Relaxed surfaces of RuTi2Pd2 (I4/mmm)

Miller indices refer to the conventional cell with roughly a = 3.1 Å, c = 15.4 Å. A slab's termination, or an adsorbate's site, needn't be the most stable one. Unless it was free, the lattice is the bulk crystal's, which may come from another functional.

A (001) slab (4 Pd, 2 Ru and 4 Ti atoms), relaxed in RPBE:
10
Lattice="3.1812 0 0 0 3.1812 0 0 0 28.2778" pbc="T T F"
Pd 0 0 7.301
Ti 1.591 1.591 8.794
Ru 0 0 10.293
Ti 1.591 1.591 11.859
Pd 0 0 13.253
Pd 1.591 1.591 15.025
Ti 0 0 16.419
Ru 1.591 1.591 17.985
Ti 0 0 19.484
Pd 1.591 1.591 20.977

A (001) slab with H added as an adsorbate (1 H, 16 Pd, 8 Ru and 16 Ti atoms), relaxed in RPBE with the first 20 atoms held:
41
Lattice="6.3623 0 0 0 6.3623 0 0 0 28.2778" pbc="T T F"
Pd 0 0 6.051
Pd 3.181 0 6.051
Pd 0 3.181 6.051
Pd 3.181 3.181 6.051
Ti 1.591 1.591 7.544
Ti 4.772 1.591 7.544
Ti 1.591 4.772 7.544
Ti 4.772 4.772 7.544
Ru 0 0 9.043
Ru 3.181 0 9.043
Ru 0 3.181 9.043
Ru 3.181 3.181 9.043
Ti 1.591 1.591 10.609
Ti 4.772 1.591 10.609
Ti 1.591 4.772 10.609
Ti 4.772 4.772 10.609
Pd 0 0 12.003
Pd 3.181 0 12.003
Pd 0 3.181 12.003
Pd 3.181 3.181 12.003
Pd 1.589 1.591 13.764
Pd 4.773 1.591 13.764
Pd 1.589 4.772 13.777
Pd 4.773 4.772 13.777
Ti 0 0.002 15.149
Ti 3.181 0 15.143
Ti 0 3.179 15.149
Ti 3.181 3.181 15.143
Ru 1.589 1.591 16.716
Ru 4.773 1.591 16.716
Ru 1.599 4.772 16.725
Ru 4.763 4.772 16.725
Ti 0 0.014 18.22
Ti 0 3.167 18.22
Ti 3.181 3.2 18.226
Ti 3.181 6.343 18.226
Pd 1.629 1.591 19.705
Pd 4.733 1.591 19.705
Pd 1.442 4.772 19.725
Pd 4.92 4.772 19.725
H 0 4.772 20.826

A (001) slab with H added as an adsorbate (1 H, 16 Pd, 8 Ru and 16 Ti atoms), relaxed in RPBE with the first 20 atoms held:
41
Lattice="6.3623 0 0 0 6.3623 0 0 0 28.2778" pbc="T T F"
Pd 0 0 6.051
Pd 3.181 0 6.051
Pd 0 3.181 6.051
Pd 3.181 3.181 6.051
Ti 1.591 1.591 7.544
Ti 4.772 1.591 7.544
Ti 1.591 4.772 7.544
Ti 4.772 4.772 7.544
Ru 0 0 9.043
Ru 3.181 0 9.043
Ru 0 3.181 9.043
Ru 3.181 3.181 9.043
Ti 1.591 1.591 10.609
Ti 4.772 1.591 10.609
Ti 1.591 4.772 10.609
Ti 4.772 4.772 10.609
Pd 0 0 12.003
Pd 3.181 0 12.003
Pd 0 3.181 12.003
Pd 3.181 3.181 12.003
Pd 1.587 1.589 13.774
Pd 4.775 1.589 13.774
Pd 1.588 4.775 13.768
Pd 4.774 4.775 13.768
Ti 3.181 0.004 15.149
Ti 0 3.186 15.149
Ti 3.181 3.183 15.132
Ti 0 0.001 15.158
Ru 1.591 1.596 16.723
Ru 4.771 1.596 16.723
Ru 1.587 4.779 16.719
Ru 4.776 4.779 16.719
Ti 3.181 0.025 18.222
Ti 0 3.171 18.223
Ti 3.181 3.2 18.21
Ti 0 6.339 18.268
Pd 1.559 1.569 19.712
Pd 4.803 1.569 19.712
Pd 1.624 4.754 19.708
Pd 4.738 4.754 19.708
H 0 0.664 20.297

A (001) slab with H added as an adsorbate (1 H, 16 Pd, 8 Ru and 16 Ti atoms), relaxed in RPBE with the first 20 atoms held:
41
Lattice="6.3623 0 0 0 6.3623 0 0 0 28.2778" pbc="T T F"
Pd 0 0 6.051
Pd 3.181 0 6.051
Pd 0 3.181 6.051
Pd 3.181 3.181 6.051
Ti 1.591 1.591 7.544
Ti 4.772 1.591 7.544
Ti 1.591 4.772 7.544
Ti 4.772 4.772 7.544
Ru 0 0 9.043
Ru 3.181 0 9.043
Ru 0 3.181 9.043
Ru 3.181 3.181 9.043
Ti 1.591 1.591 10.609
Ti 4.772 1.591 10.609
Ti 1.591 4.772 10.609
Ti 4.772 4.772 10.609
Pd 0 0 12.003
Pd 3.181 0 12.003
Pd 0 3.181 12.003
Pd 3.181 3.181 12.003
Pd 1.59 1.59 13.772
Pd 4.773 1.59 13.77
Pd 1.59 4.773 13.77
Pd 4.772 4.772 13.766
Ti 0 0 15.145
Ti 3.183 0.001 15.146
Ti 0.001 3.183 15.146
Ti 3.181 3.181 15.14
Ru 1.594 1.594 16.72
Ru 4.774 1.59 16.718
Ru 1.59 4.774 16.718
Ru 4.773 4.773 16.714
Ti 3.176 0.011 18.214
Ti 0.011 3.176 18.214
Ti 3.191 3.191 18.239
Ti 6.345 6.345 18.241
Pd 1.553 1.553 19.701
Pd 4.799 1.583 19.701
Pd 1.583 4.799 19.701
Pd 4.752 4.752 19.707
H 0.277 0.277 20.242

A (001) slab with H added as an adsorbate (1 H, 16 Pd, 8 Ru and 16 Ti atoms), relaxed in RPBE with the first 20 atoms held:
41
Lattice="6.3623 0 0 0 6.3623 0 0 0 28.2778" pbc="T T F"
Pd 0 0 6.051
Pd 3.181 0 6.051
Pd 0 3.181 6.051
Pd 3.181 3.181 6.051
Ti 1.591 1.591 7.544
Ti 4.772 1.591 7.544
Ti 1.591 4.772 7.544
Ti 4.772 4.772 7.544
Ru 0 0 9.043
Ru 3.181 0 9.043
Ru 0 3.181 9.043
Ru 3.181 3.181 9.043
Ti 1.591 1.591 10.609
Ti 4.772 1.591 10.609
Ti 1.591 4.772 10.609
Ti 4.772 4.772 10.609
Pd 0 0 12.003
Pd 3.181 0 12.003
Pd 0 3.181 12.003
Pd 3.181 3.181 12.003
Pd 1.592 1.592 13.768
Pd 4.77 1.592 13.768
Pd 1.592 4.77 13.768
Pd 4.77 4.77 13.768
Ti 0 0 15.132
Ti 3.181 0 15.145
Ti 0 3.181 15.145
Ti 3.181 3.181 15.149
Ru 1.591 1.591 16.717
Ru 4.771 1.591 16.717
Ru 1.591 4.771 16.717
Ru 4.771 4.771 16.717
Ti 0 0 18.219
Ti 3.181 0 18.208
Ti 0 3.181 18.208
Ti 3.181 3.181 18.266
Pd 1.562 1.562 19.697
Pd 4.8 1.562 19.697
Pd 1.562 4.8 19.697
Pd 4.8 4.8 19.697
H 0 0 20.214

A (001) slab with OH added as an adsorbate (1 H, 1 O, 16 Pd, 8 Ru and 16 Ti atoms), relaxed in RPBE with the first 20 atoms held:
42
Lattice="6.3623 0 0 0 6.3623 0 0 0 28.2778" pbc="T T F"
Pd 0 0 6.051
Pd 3.181 0 6.051
Pd 0 3.181 6.051
Pd 3.181 3.181 6.051
Ti 1.591 1.591 7.544
Ti 4.772 1.591 7.544
Ti 1.591 4.772 7.544
Ti 4.772 4.772 7.544
Ru 0 0 9.043
Ru 3.181 0 9.043
Ru 0 3.181 9.043
Ru 3.181 3.181 9.043
Ti 1.591 1.591 10.609
Ti 4.772 1.591 10.609
Ti 1.591 4.772 10.609
Ti 4.772 4.772 10.609
Pd 0 0 12.003
Pd 3.181 0 12.003
Pd 0 3.181 12.003
Pd 3.181 3.181 12.003
Pd 1.579 1.578 13.771
Pd 4.785 1.578 13.767
Pd 1.579 4.784 13.771
Pd 4.785 4.784 13.767
Ti 3.183 0 15.146
Ti 0.001 3.181 15.147
Ti 3.183 3.181 15.061
Ti 0.001 0 15.224
Ru 1.583 1.577 16.719
Ru 4.794 1.575 16.717
Ru 1.583 4.785 16.719
Ru 4.794 4.787 16.717
Ti 3.182 3.181 18.078
Ti 3.195 0 18.178
Ti 0.01 3.181 18.179
Ti 6.358 0 18.593
Pd 1.72 1.726 19.651
Pd 4.636 1.735 19.657
Pd 1.72 4.636 19.651
Pd 4.636 4.628 19.657
O 0.233 0 20.57
H 5.991 0 21.333

A (001) slab with OH added as an adsorbate (1 H, 1 O, 16 Pd, 8 Ru and 16 Ti atoms), relaxed in RPBE with the first 20 atoms held:
42
Lattice="6.3623 0 0 0 6.3623 0 0 0 28.2778" pbc="T T F"
Pd 0 0 6.051
Pd 3.181 0 6.051
Pd 0 3.181 6.051
Pd 3.181 3.181 6.051
Ti 1.591 1.591 7.544
Ti 4.772 1.591 7.544
Ti 1.591 4.772 7.544
Ti 4.772 4.772 7.544
Ru 0 0 9.043
Ru 3.181 0 9.043
Ru 0 3.181 9.043
Ru 3.181 3.181 9.043
Ti 1.591 1.591 10.609
Ti 4.772 1.591 10.609
Ti 1.591 4.772 10.609
Ti 4.772 4.772 10.609
Pd 0 0 12.003
Pd 3.181 0 12.003
Pd 0 3.181 12.003
Pd 3.181 3.181 12.003
Pd 1.591 1.593 13.78
Pd 4.772 1.592 13.763
Pd 1.591 4.769 13.78
Pd 4.772 4.771 13.763
Ti 3.182 0 15.134
Ti 6.362 0 15.133
Ti 3.183 3.181 15.146
Ti 6.361 3.181 15.148
Ru 1.592 1.599 16.731
Ru 4.772 1.59 16.714
Ru 1.592 4.763 16.731
Ru 4.772 4.772 16.714
Ti 3.214 0 18.174
Ti 6.328 0 18.177
Ti 0.032 3.181 18.254
Ti 3.155 3.181 18.252
Pd 1.585 1.474 19.679
Pd 4.777 1.62 19.703
Pd 4.777 4.743 19.703
Pd 1.585 4.888 19.679
O 1.694 0 21.345
H 0.847 0 21.825

A (001) slab (16 Pd, 8 Ru and 16 Ti atoms), relaxed in RPBE with the first 20 atoms held:
40
Lattice="6.3623 0 0 0 6.3623 0 0 0 28.2778" pbc="T T F"
Pd 0 0 6.051
Pd 3.181 0 6.051
Pd 0 3.181 6.051
Pd 3.181 3.181 6.051
Ti 1.591 1.591 7.544
Ti 4.772 1.591 7.544
Ti 1.591 4.772 7.544
Ti 4.772 4.772 7.544
Ru 0 0 9.043
Ru 3.181 0 9.043
Ru 0 3.181 9.043
Ru 3.181 3.181 9.043
Ti 1.591 1.591 10.609
Ti 4.772 1.591 10.609
Ti 1.591 4.772 10.609
Ti 4.772 4.772 10.609
Pd 0 0 12.003
Pd 3.181 0 12.003
Pd 0 3.181 12.003
Pd 3.181 3.181 12.003
Pd 1.59 1.591 13.769
Pd 4.772 1.591 13.769
Pd 1.59 4.772 13.769
Pd 4.772 4.772 13.769
Ti 0 0 15.148
Ti 3.181 0 15.148
Ti 0 3.181 15.148
Ti 3.181 3.181 15.148
Ru 1.59 1.59 16.725
Ru 4.771 1.59 16.725
Ru 1.59 4.772 16.725
Ru 4.771 4.772 16.725
Ti -0.001 0 18.225
Ti 3.18 0 18.224
Ti 3.181 3.181 18.223
Ti 6.362 3.181 18.224
Pd 1.591 1.591 19.715
Pd 4.77 1.591 19.715
Pd 1.591 4.771 19.715
Pd 4.77 4.771 19.715
